Relaxed structures from a DFT study of Hf(NEt2)4 adsorbed on Ru(0001), with a full layer of H in fcc hollows

They can include metastable forms and reference structures, such as a clean host or a free molecule. Learned potentials proposed many of the starting structures, and made any amorphous part.

A slab (C16H65HfN4Ru100), relaxed in r2SCAN+rVV10 with the first 50 atoms held:
186
Lattice="13.485 0 0 -6.7425 11.6784 0 0 0 31" pbc="T T F"
Ru 0 1.557 5
Ru 2.697 1.557 5
Ru 5.394 1.557 5
Ru 8.091 1.557 5
Ru 10.788 1.557 5
Ru -1.349 3.893 5
Ru 1.349 3.893 5
Ru 4.045 3.893 5
Ru 6.742 3.893 5
Ru 9.44 3.893 5
Ru -2.697 6.229 5
Ru 0 6.229 5
Ru 2.697 6.229 5
Ru 5.394 6.229 5
Ru 8.091 6.229 5
Ru -4.045 8.564 5
Ru -1.349 8.564 5
Ru 1.349 8.564 5
Ru 4.045 8.564 5
Ru 6.742 8.564 5
Ru -5.394 10.9 5
Ru -2.697 10.9 5
Ru 0 10.9 5
Ru 2.697 10.9 5
Ru 5.394 10.9 5
Ru 1.349 0.779 7.126
Ru 4.045 0.779 7.126
Ru 6.742 0.779 7.126
Ru 9.44 0.779 7.126
Ru 12.136 0.779 7.126
Ru 0 3.114 7.126
Ru 2.697 3.114 7.126
Ru 5.394 3.114 7.126
Ru 8.091 3.114 7.126
Ru 10.788 3.114 7.126
Ru -1.349 5.45 7.126
Ru 1.349 5.45 7.126
Ru 4.045 5.45 7.126
Ru 6.742 5.45 7.126
Ru 9.44 5.45 7.126
Ru -2.697 7.786 7.126
Ru 0 7.786 7.126
Ru 2.697 7.786 7.126
Ru 5.394 7.786 7.126
Ru 8.091 7.786 7.126
Ru -4.045 10.121 7.126
Ru -1.349 10.121 7.126
Ru 1.349 10.121 7.126
Ru 4.045 10.121 7.126
Ru 6.742 10.121 7.126
Ru 0.003 1.556 9.234
Ru 2.699 1.556 9.235
Ru 5.398 1.555 9.236
Ru 8.094 1.554 9.234
Ru 10.79 1.555 9.237
Ru -1.345 3.891 9.234
Ru 1.351 3.891 9.234
Ru 4.048 3.892 9.232
Ru 6.745 3.892 9.234
Ru 9.442 3.891 9.237
Ru -2.694 6.226 9.232
Ru 0.003 6.227 9.234
Ru 2.7 6.227 9.235
Ru 5.397 6.226 9.232
Ru 8.093 6.227 9.236
Ru -4.043 8.562 9.235
Ru -1.345 8.561 9.235
Ru 1.352 8.564 9.241
Ru 4.048 8.562 9.237
Ru 6.746 8.562 9.235
Ru -5.392 10.899 9.232
Ru -2.694 10.899 9.233
Ru 0.003 10.899 9.232
Ru 2.699 10.898 9.235
Ru 5.396 10.898 9.235
Ru 1.349 0.777 11.348
Ru 4.046 0.778 11.344
Ru 12.139 0.778 11.346
Ru 0.002 3.114 11.347
Ru 2.697 3.115 11.346
Ru 5.391 3.117 11.344
Ru 8.094 3.116 11.347
Ru 10.79 3.115 11.344
Ru 1.349 5.448 11.347
Ru 4.047 5.45 11.347
Ru 6.743 5.449 11.348
Ru 9.44 5.449 11.348
Ru -1.348 5.45 11.347
Ru -2.696 7.783 11.346
Ru -0.001 7.784 11.348
Ru 2.697 7.783 11.349
Ru 5.395 7.784 11.346
Ru 8.092 7.785 11.348
Ru -4.048 10.122 11.344
Ru -1.346 10.122 11.337
Ru 4.048 10.121 11.345
Ru 6.744 10.121 11.347
Ru 6.742 0.771 11.35
Ru 9.437 0.778 11.35
Ru 1.35 10.125 11.356
H 6.716 2.325 12.348
H 2.697 0.003 12.38
H 5.399 0.016 12.376
H 8.093 0.013 12.401
H 10.789 0.024 12.368
H -1.34 2.334 12.374
H 1.349 2.336 12.382
H 4.046 2.339 12.374
H 9.447 2.324 12.366
H -0.002 4.671 12.382
H 2.696 4.674 12.382
H 5.397 4.667 12.385
H 8.09 4.69 12.381
H 10.785 4.674 12.381
H -4.043 7.007 12.383
H -1.354 7.011 12.385
H 1.344 7.003 12.379
H 4.054 7.006 12.382
H 6.74 7.005 12.382
H -5.394 9.346 12.383
H -2.716 9.323 12.354
H 0.01 9.339 12.368
H 2.672 9.339 12.363
H 5.417 9.33 12.372
H 6.737 11.677 12.385
H 8.102 2.929 14.117
H 3.967 9.932 14.056
H -1.301 9.644 14.289
H -2.605 10.796 14.271
H 2.631 8.026 14.368
H 10.812 1.895 14.476
H 0.174 8.207 14.504
H 6.648 2.126 14.647
H 4.469 1.815 14.743
H 10.184 3.501 14.838
C -1.92 10.263 14.945
H 3.577 11.435 14.858
C 7.573 2.577 15.022
C 3.611 10.351 15.014
H -3.318 8.648 15.249
H 3.136 0.792 15.276
C 10.582 2.588 15.289
H 6.597 4.475 15.305
C 2.174 8.43 15.29
N 2.26 9.876 15.278
C 0.745 7.934 15.395
H 0.716 6.847 15.487
C 3.99 1.379 15.622
N -1.055 11.202 15.625
N 8.336 1.536 15.68
H 11.515 2.847 15.794
C 7.231 3.793 15.877
C -2.746 9.357 15.854
H 5.595 10.496 15.851
Hf 0.955 11.298 15.998
H 2.764 8.01 16.119
C 4.639 10.029 16.098
H 3.603 2.19 16.243
H 8.123 4.346 16.178
H 4.809 8.956 16.19
C 9.596 1.968 16.273
H 0.235 8.351 16.271
C 4.975 0.527 16.418
H -2.105 8.792 16.535
H -3.457 9.928 16.453
H 10.063 1.097 16.75
H 6.691 3.5 16.781
H 5.721 1.197 16.871
H 9.41 2.68 17.092
H 4.307 10.409 17.068
H 4.453 0.061 17.267
H 1.74 9.153 17.903
N 1.181 11.147 18.029
H 7.477 1.467 18.339
C 1.465 9.875 18.678
C 7.652 0.571 18.943
H -0.593 9.229 18.863
H 2.351 9.957 19.326
H 9.726 1.007 19.391
H 6.724 0.4 19.51
C 0.3 9.313 19.489
C 8.784 0.866 19.924
H 0.545 8.323 19.878
H 0.055 9.951 20.339
H 8.565 1.776 20.486
H 8.92 0.059 20.647

A slab (C16H65HfN4Ru100), relaxed in r2SCAN+rVV10 with the first 50 atoms held:
186
Lattice="13.485 0 0 -6.7425 11.6784 0 0 0 31" pbc="T T F"
Ru 0 1.557 5
Ru 2.697 1.557 5
Ru 5.394 1.557 5
Ru 8.091 1.557 5
Ru 10.788 1.557 5
Ru -1.349 3.893 5
Ru 1.349 3.893 5
Ru 4.045 3.893 5
Ru 6.742 3.893 5
Ru 9.44 3.893 5
Ru -2.697 6.229 5
Ru 0 6.229 5
Ru 2.697 6.229 5
Ru 5.394 6.229 5
Ru 8.091 6.229 5
Ru -4.045 8.564 5
Ru -1.349 8.564 5
Ru 1.349 8.564 5
Ru 4.045 8.564 5
Ru 6.742 8.564 5
Ru -5.394 10.9 5
Ru -2.697 10.9 5
Ru 0 10.9 5
Ru 2.697 10.9 5
Ru 5.394 10.9 5
Ru 1.349 0.779 7.126
Ru 4.045 0.779 7.126
Ru 6.742 0.779 7.126
Ru 9.44 0.779 7.126
Ru 12.136 0.779 7.126
Ru 0 3.114 7.126
Ru 2.697 3.114 7.126
Ru 5.394 3.114 7.126
Ru 8.091 3.114 7.126
Ru 10.788 3.114 7.126
Ru -1.349 5.45 7.126
Ru 1.349 5.45 7.126
Ru 4.045 5.45 7.126
Ru 6.742 5.45 7.126
Ru 9.44 5.45 7.126
Ru -2.697 7.786 7.126
Ru 0 7.786 7.126
Ru 2.697 7.786 7.126
Ru 5.394 7.786 7.126
Ru 8.091 7.786 7.126
Ru -4.045 10.121 7.126
Ru -1.349 10.121 7.126
Ru 1.349 10.121 7.126
Ru 4.045 10.121 7.126
Ru 6.742 10.121 7.126
Ru 0.004 1.555 9.233
Ru 2.7 1.555 9.237
Ru 5.397 1.556 9.237
Ru 8.094 1.556 9.232
Ru 10.79 1.555 9.234
Ru -1.346 3.892 9.235
Ru 1.351 3.891 9.231
Ru 4.048 3.891 9.237
Ru 6.745 3.891 9.232
Ru 9.441 3.891 9.23
Ru -2.694 6.227 9.235
Ru 0.003 6.227 9.235
Ru 2.7 6.227 9.236
Ru 5.397 6.227 9.236
Ru 8.094 6.227 9.236
Ru -4.043 8.562 9.235
Ru -1.346 8.562 9.231
Ru 1.352 8.562 9.236
Ru 4.049 8.562 9.235
Ru 6.746 8.563 9.239
Ru -5.391 10.899 9.236
Ru -2.694 10.899 9.235
Ru 0.003 10.898 9.236
Ru 2.699 10.898 9.235
Ru 5.396 10.898 9.232
Ru 4.047 0.776 11.347
Ru 6.745 0.778 11.347
Ru 9.44 0.779 11.347
Ru 12.136 0.773 11.338
Ru 0.006 3.118 11.341
Ru 2.695 3.115 11.348
Ru 5.396 3.115 11.348
Ru 8.091 3.115 11.346
Ru 10.782 3.117 11.341
Ru -1.348 5.449 11.348
Ru 1.348 5.449 11.347
Ru 4.046 5.45 11.349
Ru 6.743 5.448 11.347
Ru 9.441 5.447 11.347
Ru -2.696 7.784 11.345
Ru 0.001 7.785 11.347
Ru 2.698 7.785 11.348
Ru 5.392 7.785 11.35
Ru 8.092 7.785 11.347
Ru -4.046 10.123 11.348
Ru -1.346 10.119 11.342
Ru 1.349 10.12 11.348
Ru 4.046 10.121 11.347
Ru 1.347 0.779 11.353
Ru 6.744 10.123 11.352
H 12.125 2.349 12.333
H 0.008 0.005 12.382
H 8.091 0.002 12.384
H 10.777 0 12.376
H 1.348 2.329 12.385
H 6.737 2.332 12.384
H 9.442 2.334 12.382
H 4.044 2.367 12.368
H -2.696 4.668 12.384
H -0.002 4.672 12.383
H 2.695 4.671 12.382
H 5.396 4.672 12.384
H 8.09 4.677 12.383
H -4.022 6.994 12.372
H -1.35 7.011 12.383
H 1.346 7.007 12.381
H 4.042 7.007 12.385
H 6.73 6.993 12.37
H -2.712 9.341 12.368
H 0.003 9.339 12.38
H 2.699 9.343 12.383
H 5.397 9.345 12.373
H -5.396 9.364 12.37
H -4.067 11.662 12.376
H -1.323 11.667 12.364
H 4.247 0.628 14.05
H 8.077 7.81 14.094
H 12.177 0.763 14.311
H -0.838 2.438 14.312
H 5.8 8.155 14.441
H -2.018 9.472 14.509
H 2.855 1.528 14.588
H 4.88 10.445 14.554
H 1.685 3.356 14.784
H -4.213 8.854 14.831
H -0.938 10.828 14.825
C 3.708 0.953 14.961
C 12.461 1.583 14.977
C 8.326 8.337 15.032
H 4.904 2.734 15.144
H 10.398 2.14 15.278
H 0.18 4.079 15.347
C 5.967 8.758 15.35
N 7.3 9.33 15.313
C -1.528 10.041 15.301
C 4.891 9.821 15.45
H 3.903 9.369 15.554
N 0.196 1.216 15.659
C 1.09 3.572 15.674
N -3.554 11.481 15.673
C 4.63 1.871 15.756
H -0.835 9.376 15.821
C 11.282 1.924 15.884
H 9.371 6.64 15.865
Hf -5.538 11.149 16.027
H 5.554 1.369 16.05
C 8.54 7.298 16.131
H 5.864 8.057 16.194
H 1.649 4.27 16.301
H 7.658 6.673 16.276
H 5.044 10.471 16.321
C -2.55 10.612 16.277
C 0.778 2.298 16.456
H 11.485 2.805 16.497
H 11.048 1.092 16.552
H 4.137 2.235 16.661
H -3.075 9.786 16.773
H 1.716 1.93 16.898
H 8.774 7.786 17.082
H -2.019 11.144 17.082
H 0.134 2.547 17.313
H 6.449 9.451 17.947
N -5.537 10.881 18.058
H 2.766 0.533 18.35
C 6.964 10.035 18.717
H 5.431 11.551 18.912
C -4.681 11.638 18.961
H 7.457 9.293 19.361
H -3.321 10.008 19.396
H 1.483 0.701 19.534
C 5.928 10.803 19.535
H 5.172 10.124 19.933
C -3.88 10.775 19.935
H 6.385 11.321 20.38
H -3.171 11.395 20.488
H -4.522 10.279 20.664

A slab (C16H65HfN4Ru100), relaxed in r2SCAN+rVV10 with the first 50 atoms held:
186
Lattice="13.485 0 0 -6.7425 11.6784 0 0 0 31" pbc="T T F"
Ru 0 1.557 5
Ru 2.697 1.557 5
Ru 5.394 1.557 5
Ru 8.091 1.557 5
Ru 10.788 1.557 5
Ru -1.349 3.893 5
Ru 1.349 3.893 5
Ru 4.045 3.893 5
Ru 6.742 3.893 5
Ru 9.44 3.893 5
Ru -2.697 6.229 5
Ru 0 6.229 5
Ru 2.697 6.229 5
Ru 5.394 6.229 5
Ru 8.091 6.229 5
Ru -4.045 8.564 5
Ru -1.349 8.564 5
Ru 1.349 8.564 5
Ru 4.045 8.564 5
Ru 6.742 8.564 5
Ru -5.394 10.9 5
Ru -2.697 10.9 5
Ru 0 10.9 5
Ru 2.697 10.9 5
Ru 5.394 10.9 5
Ru 1.349 0.779 7.126
Ru 4.045 0.779 7.126
Ru 6.742 0.779 7.126
Ru 9.44 0.779 7.126
Ru 12.136 0.779 7.126
Ru 0 3.114 7.126
Ru 2.697 3.114 7.126
Ru 5.394 3.114 7.126
Ru 8.091 3.114 7.126
Ru 10.788 3.114 7.126
Ru -1.349 5.45 7.126
Ru 1.349 5.45 7.126
Ru 4.045 5.45 7.126
Ru 6.742 5.45 7.126
Ru 9.44 5.45 7.126
Ru -2.697 7.786 7.126
Ru 0 7.786 7.126
Ru 2.697 7.786 7.126
Ru 5.394 7.786 7.126
Ru 8.091 7.786 7.126
Ru -4.045 10.121 7.126
Ru -1.349 10.121 7.126
Ru 1.349 10.121 7.126
Ru 4.045 10.121 7.126
Ru 6.742 10.121 7.126
Ru 0.003 1.554 9.235
Ru 2.7 1.555 9.236
Ru 5.396 1.555 9.235
Ru 8.094 1.556 9.236
Ru 10.791 1.555 9.237
Ru -1.346 3.891 9.237
Ru 1.352 3.891 9.233
Ru 4.048 3.891 9.234
Ru 6.746 3.891 9.229
Ru 9.443 3.89 9.233
Ru -2.694 6.226 9.236
Ru 0.003 6.227 9.234
Ru 2.7 6.228 9.234
Ru 5.397 6.226 9.236
Ru 8.094 6.227 9.237
Ru -4.042 8.562 9.237
Ru -1.347 8.562 9.235
Ru 1.351 8.563 9.235
Ru 4.048 8.563 9.233
Ru 6.746 8.562 9.236
Ru -5.392 10.898 9.235
Ru -2.693 10.899 9.234
Ru 0.003 10.898 9.235
Ru 2.7 10.897 9.234
Ru 5.396 10.898 9.23
Ru 1.349 0.779 11.347
Ru 4.047 0.778 11.348
Ru 6.744 0.775 11.345
Ru 9.438 0.775 11.347
Ru 12.14 0.777 11.345
Ru 0.004 3.111 11.344
Ru 2.699 3.115 11.348
Ru 5.393 3.116 11.345
Ru 8.092 3.116 11.344
Ru 1.351 5.45 11.345
Ru 4.045 5.45 11.347
Ru 6.742 5.446 11.346
Ru -1.349 5.451 11.345
Ru -2.692 7.785 11.348
Ru 0.001 7.785 11.348
Ru 2.698 7.784 11.347
Ru 5.391 7.787 11.344
Ru -4.044 10.122 11.347
Ru -1.349 10.121 11.348
Ru 1.349 10.121 11.347
Ru 4.046 10.12 11.346
Ru 6.743 10.121 11.347
Ru 10.79 3.115 11.352
Ru 9.441 5.445 11.35
Ru 8.088 7.787 11.352
H 2.699 0 12.382
H 8.095 -0.001 12.384
H 10.785 0.004 12.376
H -1.322 2.32 12.37
H 1.351 2.338 12.382
H 4.049 2.336 12.383
H 6.742 2.345 12.362
H 9.41 2.318 12.365
H -2.7 4.696 12.382
H 0.004 4.669 12.362
H 2.695 4.671 12.383
H 5.393 4.672 12.382
H 8.098 4.68 12.385
H -1.335 7.006 12.38
H 1.346 7.008 12.382
H 4.043 7.006 12.382
H 6.717 6.988 12.357
H 9.446 6.979 12.354
H -2.703 9.348 12.383
H -0.001 9.342 12.382
H 2.697 9.342 12.38
H 5.4 9.343 12.383
H -5.394 9.382 12.372
H -1.351 11.677 12.382
H 6.739 11.676 12.383
H 8.055 7.785 13.944
H 10.968 3.065 14.046
H -2.979 7.262 14.25
H 6.632 1.338 14.441
H 7.618 3.587 14.53
H -0.383 3.663 14.583
H -0.922 5.34 14.611
H 10.894 0.699 14.786
H 9.456 2.643 14.809
H 6.413 6.062 14.751
H 5.736 7.694 14.782
H 5.931 3.682 14.936
C 10.516 2.808 15.027
C 7.872 7.64 15.031
H -3.578 9.51 15.068
C -0.534 4.529 15.232
C 6.495 7.043 15.224
C 6.895 3.305 15.313
C -3.222 7.376 15.321
C 6.836 1.784 15.417
C 11.124 1.491 15.501
H 7.888 8.656 15.451
H 12.211 1.55 15.587
H 0.444 4.825 15.619
N 8.93 6.837 15.588
H -1.947 9.09 15.574
C -3.001 8.836 15.704
H 7.782 1.382 15.79
N 10.631 3.919 15.946
H -2.485 6.758 15.854
H 6.043 1.465 16.096
H 6.27 6.925 16.288
C -1.494 4.214 16.376
H 10.717 1.208 16.475
H 4.47 3.487 16.64
N 7.275 3.974 16.55
Hf 9.008 5.034 16.578
H -3.276 9.024 16.744
H -1.084 3.381 16.967
H -1.534 5.069 17.06
H 4.847 5.156 17.075
C 4.923 4.119 17.407
C 6.376 3.736 17.674
H 6.414 2.683 17.989
H 4.332 4.004 18.318
H -4.045 7.586 18.409
H 6.747 4.321 18.521
N 9.371 5.532 18.504
H 9.331 3.461 18.718
C 9.504 6.811 19.177
H -1.839 4.222 19.359
C 9.483 4.349 19.353
H -2.987 6.912 19.637
H 7.438 6.976 19.799
C 10.821 4.205 20.072
H 8.668 4.316 20.092
C 8.435 7.068 20.235
H 10.857 3.261 20.62
H 8.541 8.074 20.645
H -2.509 5.01 20.792
H 8.508 6.365 21.066

A slab (C16H65HfN4Ru100), relaxed in r2SCAN+rVV10 with the first 50 atoms held:
186
Lattice="13.485 0 0 -6.7425 11.6784 0 0 0 31" pbc="T T F"
Ru 0 1.557 5
Ru 2.697 1.557 5
Ru 5.394 1.557 5
Ru 8.091 1.557 5
Ru 10.788 1.557 5
Ru -1.349 3.893 5
Ru 1.349 3.893 5
Ru 4.045 3.893 5
Ru 6.742 3.893 5
Ru 9.44 3.893 5
Ru -2.697 6.229 5
Ru 0 6.229 5
Ru 2.697 6.229 5
Ru 5.394 6.229 5
Ru 8.091 6.229 5
Ru -4.045 8.564 5
Ru -1.349 8.564 5
Ru 1.349 8.564 5
Ru 4.045 8.564 5
Ru 6.742 8.564 5
Ru -5.394 10.9 5
Ru -2.697 10.9 5
Ru 0 10.9 5
Ru 2.697 10.9 5
Ru 5.394 10.9 5
Ru 1.349 0.779 7.126
Ru 4.045 0.779 7.126
Ru 6.742 0.779 7.126
Ru 9.44 0.779 7.126
Ru 12.136 0.779 7.126
Ru 0 3.114 7.126
Ru 2.697 3.114 7.126
Ru 5.394 3.114 7.126
Ru 8.091 3.114 7.126
Ru 10.788 3.114 7.126
Ru -1.349 5.45 7.126
Ru 1.349 5.45 7.126
Ru 4.045 5.45 7.126
Ru 6.742 5.45 7.126
Ru 9.44 5.45 7.126
Ru -2.697 7.786 7.126
Ru 0 7.786 7.126
Ru 2.697 7.786 7.126
Ru 5.394 7.786 7.126
Ru 8.091 7.786 7.126
Ru -4.045 10.121 7.126
Ru -1.349 10.121 7.126
Ru 1.349 10.121 7.126
Ru 4.045 10.121 7.126
Ru 6.742 10.121 7.126
Ru 0.002 1.558 9.229
Ru 2.697 1.555 9.239
Ru 5.396 1.554 9.236
Ru 8.095 1.554 9.241
Ru 10.792 1.554 9.239
Ru -1.346 3.89 9.229
Ru 1.351 3.892 9.231
Ru 4.047 3.891 9.237
Ru 6.747 3.891 9.238
Ru 9.443 3.889 9.238
Ru -2.694 6.227 9.236
Ru 0.005 6.226 9.232
Ru 2.699 6.227 9.236
Ru 5.398 6.229 9.239
Ru 8.093 6.229 9.234
Ru -4.044 8.562 9.233
Ru -1.346 8.564 9.237
Ru 1.352 8.563 9.234
Ru 4.048 8.563 9.236
Ru 6.745 8.565 9.238
Ru -5.388 10.896 9.232
Ru -2.692 10.898 9.235
Ru 0.003 10.898 9.237
Ru 2.699 10.899 9.237
Ru 5.393 10.897 9.231
Ru 1.328 0.759 11.315
Ru 4.047 0.778 11.348
Ru 12.158 0.76 11.319
Ru 2.704 3.116 11.348
Ru 5.398 3.112 11.341
Ru 10.781 3.112 11.345
Ru -1.351 5.449 11.336
Ru 4.047 5.449 11.341
Ru 6.746 5.451 11.349
Ru 9.437 5.453 11.347
Ru -2.701 7.787 11.344
Ru 0.005 7.79 11.343
Ru 2.697 7.787 11.347
Ru 8.088 7.784 11.348
Ru 1.349 10.121 11.35
Ru 6.742 10.148 11.319
Ru 6.743 0.777 11.351
Ru 9.44 0.782 11.353
Ru 0 3.092 11.358
Ru 8.093 3.113 11.351
Ru 1.353 5.449 11.351
Ru 5.399 7.784 11.351
Ru -4.063 10.13 11.35
Ru -1.348 10.121 11.351
Ru 4.066 10.132 11.353
H -1.361 7.001 12.346
H 5.388 0 12.389
H -1.32 2.324 12.38
H 1.33 2.333 12.371
H 4.031 2.331 12.365
H 6.743 2.333 12.385
H 9.447 2.337 12.394
H -2.699 4.686 12.366
H 0.002 4.656 12.375
H 2.68 4.662 12.386
H 5.409 4.666 12.367
H 8.093 4.674 12.387
H -4.046 7.01 12.384
H 1.364 6.994 12.378
H 4.048 7.034 12.369
H 6.737 7.011 12.392
H -2.702 9.343 12.378
H -0.003 9.342 12.386
H 2.702 9.343 12.377
H -5.396 9.367 12.38
H 5.399 9.361 12.383
H -4.058 11.669 12.379
H 1.352 11.676 12.387
H 4.071 11.671 12.386
H 0.299 0.32 13.966
H 0.13 3.001 14.111
H 4.289 5.341 14.171
H -0.008 7.406 14.176
H -2.225 3.923 14.315
H -0.588 5.795 14.433
H 4.253 2.508 14.498
H 2.995 6.415 14.616
H -2.488 7.29 14.561
H 2.044 2.01 14.77
H 5.557 3.645 14.801
C 0.69 0.351 14.988
H 11.946 1.617 14.972
C 3.765 5.765 15.037
C -0.433 6.758 14.955
H -5.201 11.348 15.024
N 0.17 2.851 15.132
H 5.134 7.404 15.246
H 0.771 9.236 15.215
C 4.857 2.962 15.285
C 1.162 1.745 15.358
C 11.301 3.62 15.363
C -1.782 7.31 15.394
H 2.356 8.484 15.375
C -1.209 2.479 15.557
H 10.297 3.302 15.65
H -1.689 8.348 15.72
H 6.666 11.652 15.666
H 5.442 2.174 15.765
N 3.091 4.691 15.769
C 4.74 6.592 15.862
C 1.49 8.843 15.936
H -1.933 4.5 15.961
N 0.52 6.547 16.036
Hf 1.141 4.651 16.198
H 5.591 6.001 16.206
H -2.2 6.731 16.223
C 3.988 3.67 16.315
H 1.437 1.776 16.42
H -1.153 2.169 16.606
H 1.811 9.673 16.569
H 4.245 7.027 16.735
H 3.378 2.925 16.843
C 0.89 7.733 16.794
H 4.634 4.117 17.085
H 0.019 8.129 17.338
H 1.614 7.425 17.556
H -0.938 4.329 17.769
N 1.107 4.235 18.167
C -0.273 4.242 18.645
H 3.094 4.291 18.734
H 2.29 1.942 19.12
H -0.539 3.277 19.1
C 2.124 4.1 19.196
H -0.352 6.341 19.152
C -0.618 5.381 19.599
H -1.688 5.382 19.815
C 2.141 2.729 19.864
H 1.999 4.876 19.963
H 1.208 2.523 20.39
H -0.09 5.285 20.549
H 2.952 2.669 20.593

The free adsorbate (C16H40HfN4), relaxed in r2SCAN+rVV10:
61
C16H40HfN4
Hf 0.016 -0.144 -0.175
C -0.088 3.971 -0.4
C 0.055 2.789 -1.356
N 0.767 1.652 -0.796
C 2.144 1.913 -0.398
C 3.054 2.382 -1.53
H -0.57 3.657 0.528
H 0.88 4.407 -0.146
H -0.694 4.758 -0.853
H -0.943 2.447 -1.644
H 0.536 3.135 -2.283
H 2.197 2.646 0.421
H 2.556 0.983 0.022
H 3.013 1.696 -2.378
H 2.763 3.372 -1.887
H 4.088 2.447 -1.186
C 0.401 1.832 3.222
C -0.489 0.829 2.494
N 0.222 -0.265 1.843
C 0.994 -1.126 2.719
C 0.162 -1.845 3.778
H -0.193 2.66 3.614
H 1.153 2.236 2.542
H 0.918 1.369 4.064
H -1.254 0.447 3.187
H -1.058 1.37 1.719
H 1.797 -0.563 3.22
H 1.497 -1.865 2.089
H -0.654 -2.402 3.313
H -0.274 -1.146 4.493
H 0.783 -2.545 4.341
C -4.136 0.783 0.125
C -3.145 -0.375 0.191
N -1.964 -0.19 -0.63
C -2.186 -0.104 -2.068
C -2.796 -1.351 -2.703
H -3.642 1.722 0.385
H -4.564 0.893 -0.873
H -4.962 0.622 0.821
H -3.667 -1.309 -0.069
H -2.809 -0.502 1.225
H -1.212 0.086 -2.549
H -2.8 0.773 -2.322
H -3.797 -1.549 -2.315
H -2.88 -1.226 -3.784
H -2.174 -2.226 -2.505
C -0.451 -3.375 -0.067
C 0.674 -3.079 -1.045
N 1.07 -1.679 -1.042
C 2.255 -1.443 -1.858
C 3.565 -1.864 -1.196
H -0.144 -3.159 0.959
H -0.736 -4.427 -0.118
H -1.339 -2.777 -0.287
H 1.532 -3.717 -0.79
H 0.367 -3.383 -2.061
H 2.309 -0.377 -2.097
H 2.151 -1.964 -2.824
H 3.579 -2.93 -0.965
H 3.711 -1.318 -0.261
H 4.415 -1.656 -1.851
